Relaxed crystal structures

K2HfCl6 (Fm-3m), relaxed in r2SCAN+rVV10:
{"group": "Fm-3m", "cell": {"a": 9.89}, "sites": [["K", "8c", 0.25, 0.25, 0.25], ["Hf", "4a", 0, 0, 0], ["Cl", "24e", 0.247, 0, 0]]}

Cs2HfCl6 (Fm-3m), relaxed in r2SCAN+rVV10:
{"group": "Fm-3m", "cell": {"a": 10.292}, "sites": [["Cs", "8c", 0.25, 0.25, 0.25], ["Hf", "4a", 0, 0, 0], ["Cl", "24e", 0.2385, 0, 0]]}

Cs2ThCl6 (P-3m1), relaxed in r2SCAN+rVV10:
{"group": "P-3m1", "cell": {"a": 7.537, "c": 5.976}, "sites": [["Cs", "2d", "1/3", "2/3", 0.7366], ["Th", "1a", 0, 0, 0], ["Cl", "6i", 0.1719, -0.1719, 0.2459]]}

BaSr2Cl6 (P-3m1), relaxed in r2SCAN+rVV10:
{"group": "P-3m1", "cell": {"a": 5.002, "c": 12.214}, "sites": [["Ba", "1a", 0, 0, 0], ["Sr", "2d", "1/3", "2/3", 0.3394], ["Cl", "2c", 0, 0, 0.2607], ["Cl", "2d", "1/3", "2/3", 0.0936], ["Cl", "2d", "1/3", "2/3", 0.5827]]}

BaSr2Cl6 (P-3m1), relaxed in r2SCAN:
{"group": "P-3m1", "cell": {"a": 5.035, "c": 12.289}, "sites": [["Ba", "1a", 0, 0, 0], ["Sr", "2d", "1/3", "2/3", 0.3395], ["Cl", "2c", 0, 0, 0.2607], ["Cl", "2d", "1/3", "2/3", 0.0934], ["Cl", "2d", "1/3", "2/3", 0.5825]]}

K2ThCl6 (I4/m), relaxed in r2SCAN+rVV10:
{"group": "I4/m", "cell": {"a": 7.194, "c": 10.635}, "sites": [["K", "4d", 0, 0.5, 0.25], ["Th", "2a", 0, 0, 0], ["Cl", "4e", 0, 0, 0.2523], ["Cl", "8h", 0.3228, 0.1841, 0]]}

BaSr2Cl6 (Immm), relaxed in r2SCAN+rVV10:
{"group": "Immm", "cell": {"a": 5.001, "b": 14.952, "c": 7.08}, "sites": [["Ba", "2a", 0, 0, 0], ["Sr", "4g", 0, 0.3319, 0], ["Cl", "4j", 0.5, 0, 0.2616], ["Cl", "8l", 0, 0.1709, 0.2562]]}

RaSr2Cl6 (Immm), relaxed in r2SCAN+rVV10:
{"group": "Immm", "cell": {"a": 5.057, "b": 15.018, "c": 7.166}, "sites": [["Ra", "2a", 0, 0, 0], ["Sr", "4g", 0, 0.3312, 0], ["Cl", "4j", 0.5, 0, 0.2673], ["Cl", "8l", 0, 0.1731, 0.2599]]}

Ba2SrCl6 (P-62m), relaxed in r2SCAN+rVV10:
{"group": "P-62m", "cell": {"a": 7.99, "c": 4.445}, "sites": [["Ba", "2c", "1/3", "2/3", 0], ["Sr", "1b", 0, 0, 0.5], ["Cl", "3f", 0.248, 0, 0], ["Cl", "3g", 0.5937, 0, 0.5]]}

K2ThCl6 (P-3), relaxed in r2SCAN+rVV10:
{"group": "P-3", "cell": {"a": 7.393, "c": 5.526}, "sites": [["K", "2d", "1/3", "2/3", 0.7381], ["Th", "1a", 0, 0, 0], ["Cl", "6g", 0.2496, -0.1008, 0.2494]]}

Ba2SrCl6 (Immm), relaxed in r2SCAN+rVV10:
{"group": "Immm", "cell": {"a": 5.078, "b": 15.198, "c": 7.192}, "sites": [["Sr", "2a", 0, 0, 0], ["Ba", "4g", 0, 0.3347, 0], ["Cl", "4j", 0.5, 0, 0.238], ["Cl", "8l", 0, 0.1622, 0.244]]}

Ba2SrCl6 (P-6), relaxed in r2SCAN+rVV10:
{"group": "P-6", "cell": {"a": 7.901, "c": 4.605}, "sites": [["Ba", "1b", 0, 0, 0.5], ["Ba", "1c", "1/3", "2/3", 0], ["Sr", "1e", "2/3", "1/3", 0], ["Cl", "3j", 0.2671, 0.0134, 0], ["Cl", "3k", 0.5902, 0.0067, 0.5]]}

Ba2SrCl6 (P-3m1), relaxed in r2SCAN+rVV10:
{"group": "P-3m1", "cell": {"a": 5.082, "c": 12.409}, "sites": [["Sr", "1a", 0, 0, 0], ["Ba", "2d", "1/3", "2/3", 0.3274], ["Cl", "2c", 0, 0, 0.2393], ["Cl", "2d", "1/3", "2/3", 0.0735], ["Cl", "2d", "1/3", "2/3", 0.5841]]}

Ba2SrCl6 (Immm), relaxed in r2SCAN:
{"group": "Immm", "cell": {"a": 5.114, "b": 15.299, "c": 7.24}, "sites": [["Sr", "2a", 0, 0, 0], ["Ba", "4g", 0, 0.3347, 0], ["Cl", "4j", 0.5, 0, 0.2383], ["Cl", "8l", 0, 0.1621, 0.2442]]}
